Relaxed structures from a DFT study of N on O's site in a stack of amorphous Al2O3 between Mo(110) electrodes

They can include metastable forms and reference structures, such as a clean host or a free molecule. Learned potentials proposed many of the starting structures, and made any amorphous part.

A periodic cell (Al66Mo80NO98), relaxed in r2SCAN:
245
Lattice="10.3305 0 0 -0.961 10.8722 0 0.2817 -0.5914 27.2371" pbc="T T T"
Mo 1.251 0.741 0.034
Mo 8.731 4.199 0.03
Mo 3.193 8.217 0.017
Mo 5.454 10.558 0.05
Mo 8.925 1.427 0.07
Mo 3.638 2.819 0.075
Mo 6.095 4.972 0.1
Mo 0.82 6.157 0.053
Mo 8.536 6.865 0.066
Mo 7.018 8.657 2.144
Mo 7.762 0.51 2.198
Mo 5.096 1.185 2.194
Mo 2.475 1.825 2.159
Mo -0.145 2.516 2.197
Mo 7.511 3.181 2.217
Mo 4.879 3.899 2.179
Mo 2.254 4.537 2.182
Mo -0.359 5.178 2.193
Mo 7.296 5.951 2.205
Mo 4.623 6.604 2.21
Mo 1.99 7.233 2.186
Mo -0.637 7.934 2.197
Mo 4.368 9.338 2.156
Mo 1.761 9.974 2.151
Mo -0.872 10.659 2.212
Mo 3.911 0.145 4.408
Mo 1.276 0.775 4.413
Mo 8.948 1.487 4.443
Mo 6.306 2.193 4.432
Mo 3.677 2.846 4.411
Mo 1.041 3.493 4.392
Mo 8.731 4.207 4.427
Mo 6.086 4.898 4.423
Mo 3.454 5.549 4.425
Mo 0.816 6.237 4.392
Mo 8.483 6.934 4.38
Mo 5.825 7.636 4.418
Mo 3.202 8.298 4.426
Mo 0.57 8.952 4.426
Mo 8.23 9.652 4.428
Mo 5.587 10.35 4.419
Mo 10.163 2.493 6.649
Mo 2.234 4.545 6.607
Mo -0.373 5.182 6.61
Mo 7.293 5.936 6.584
Mo 4.688 6.646 6.648
Mo -0.598 7.96 6.611
Mo 7.033 8.686 6.622
Mo 4.376 9.316 6.649
Mo 7.744 0.5 6.669
Mo 5.113 1.131 6.665
Mo 2.461 1.814 6.658
Mo 7.561 3.229 6.682
Mo 2.01 7.234 6.664
Mo 1.753 9.95 6.68
Mo 9.434 10.675 6.652
Mo 4.931 3.878 6.75
Mo 8.535 6.901 8.598
Mo 3.389 5.385 8.678
Mo 3.887 0.056 8.84
Mo 9.06 1.562 8.828
Mo 3.428 2.613 8.839
N 4.946 3.886 8.809
Mo 5.792 7.687 8.8
Mo 0.512 8.979 8.801
Mo 1.28 0.687 8.932
Mo 6.247 2.219 8.943
Mo 0.951 3.605 8.882
Mo 8.733 4.255 8.886
Mo 0.764 6.26 8.894
Mo 3.156 8.123 8.886
Mo 8.234 9.628 8.949
Mo 5.642 10.411 8.916
Mo 6.352 5.178 9.093
O 9.803 3.074 10.288
O 2.604 4.114 10.277
O 1.384 7.699 10.398
O 4.406 7.768 10.734
O 3.985 -0.231 11.032
Al 8.325 7.695 11.007
Al 7.818 0.499 11.056
O 1.12 0.983 11.064
Al 5.018 1.423 11.145
O 5.739 5.034 11.157
Al 4.452 9.527 11.172
Al 9.457 10.383 11.172
Al 6.959 3.803 11.595
Al 5.424 6.648 11.625
O 3.45 1.982 11.832
O 8.028 2.149 11.907
Al 2.586 3.469 11.9
Al 2.533 0.352 11.967
O 8.528 4.653 12.117
O 6.987 7.351 12.094
Al 0.829 7.989 12.077
Al 9.597 3.179 12.197
O 0.5 9.696 12.175
O 9.041 -0.193 12.315
O 9.557 7.249 12.329
O 0.966 3.626 12.58
O 5.885 1.003 12.74
O 4.044 9.388 12.94
O 6.284 3.479 13.307
Al 8.968 5.838 13.334
O 4.916 6.88 13.332
O 3.275 4.154 13.396
O 1.86 7.566 13.512
Al 7.397 2.08 13.633
O 3.003 0.245 13.729
Al 4.807 0.124 13.813
Al 6.611 7.387 13.846
Al 3.609 7.961 13.824
O 9.038 2.884 14.012
Al 7.899 10.33 14.023
Al 1.595 4.312 14.207
Al 4.801 3.724 14.255
O 0.126 5.56 14.262
O 6.957 8.946 14.358
O 7.639 6.105 14.509
O 7.752 0.7 14.718
O 10.438 -0.308 14.906
Al 1.154 6.79 15.038
Al 1.9 -0.122 15.066
O 4.605 2.244 15.179
O 1.027 3.114 15.305
O 5.194 5.101 15.336
O 2.388 5.577 15.366
O 4.381 10.441 15.352
O 3.812 7.85 15.577
Al 9.566 3.272 15.7
O 1.673 9.339 15.861
Al 3.929 6.118 16.031
Al 6.929 -0.107 16.135
Al 6.835 5.343 16.137
O 7.9 3.83 16.247
O 2.079 1.135 16.277
Al 9.887 -0.03 16.608
Al 3.752 1.631 16.566
Al 3.518 9.448 16.626
O 0.445 7.08 16.652
O 7.471 9.911 16.73
O 9.764 1.741 16.896
O 6.735 6.891 17.017
Al 1.372 2.698 17.098
O 0.203 4.153 17.25
O 6.789 1.239 17.304
Al 0.849 8.665 17.375
O 5.201 9.521 17.537
O 4.246 0.274 17.55
Al 6.978 2.964 17.632
Al 6.728 8.516 17.626
O -0.265 10.022 17.596
O 3.141 2.895 17.704
O 6.007 4.404 17.698
O 4.019 6.191 17.733
Al 0.39 5.735 17.906
O 2.607 8.665 18.08
Al 5.711 0.322 18.636
Al 9.517 1.926 18.688
O 8.267 3.15 18.915
Al 5.292 5.529 18.867
O 1.725 6.192 18.993
Al 3.245 7.19 18.988
O 0.844 2.338 19.086
O 9.375 0.27 19.203
O 9.511 5.947 19.16
O 0.35 8.425 19.182
O 5.541 2.153 19.265
Al 3.96 2.944 19.276
O 7.338 8.555 19.31
Al -0.557 9.943 19.444
Al 2.197 9.653 19.633
Al 8.374 4.759 19.689
O 4.935 7.164 19.748
O 3.962 4.606 19.852
O 3.754 10.293 19.939
O 1.879 -0.069 20.043
O 6.924 0.286 20.052
O 6.704 5.275 20.073
Al 0.8 7.037 20.307
Al 7.392 10.129 20.371
Al 1.566 1.608 20.523
Al 6.438 7.615 20.628
O 2.349 8.164 20.587
O 3.232 2.124 20.701
Al 6.502 1.875 20.89
O 9.032 9.828 21.154
O 9.108 4.585 21.346
Al 3.22 5.034 21.424
Al 4.733 10.082 21.393
O 8.101 2.037 21.504
O 6.275 9.173 21.466
O 5.633 3.302 21.633
O -0.356 7.462 21.627
O 1.908 6.14 21.678
Al 6.169 4.988 21.925
O 0.563 2.042 21.972
O 7.275 6.624 21.974
Al 9.339 2.988 22.118
O 4.602 5.861 22.147
O 5.402 0.857 22.162
Al 8.984 6.154 22.154
Al 4.189 2.432 22.259
Al 2.631 7.726 22.363
O 3.894 8.969 22.503
O 2.93 3.744 22.588
Al -0.465 9.071 22.585
O 1.368 -0.278 23.437
O 1.216 8.311 23.495
O 8.389 8.883 23.649
Al 0.671 1.323 23.667
O 9.257 3.499 23.802
O 6.156 4.73 23.775
O 8.923 6.154 23.9
O 4.375 2.178 24.029
Al 4.772 5.985 23.961
O 5.841 7.417 24.029
O 5.749 10.237 23.991
Al 5.487 0.716 24.075
O 9.286 0.954 24.067
O 3.315 7.144 24.078
Al 7.588 7.326 24.147
Al 4.606 8.785 24.2
Al 7.479 10.286 24.25
Al 2.366 3.943 24.282
O 1.159 5.303 24.459
O 6.715 1.968 24.721
O 1.47 2.489 24.724
Al 1.504 9.822 24.713
O 3.306 10.253 24.7
Al 5.469 3.425 24.863
O 3.895 4.668 24.918
Al 9.735 4.88 24.911
Al 1.662 7.027 24.881
Al 8.459 2.364 24.975
O 7.745 7.447 25.95
O 4.924 8.472 26.03
O 7.505 10.162 26.009
Mo 4.144 -0.353 27.091
Mo 1.27 2.821 27.065
Mo 3.749 4.998 27.129
Mo 6.555 1.712 27.166
Mo 6.087 7.047 27.205
Mo 0.859 8.392 27.15
Mo 8.591 8.95 27.227
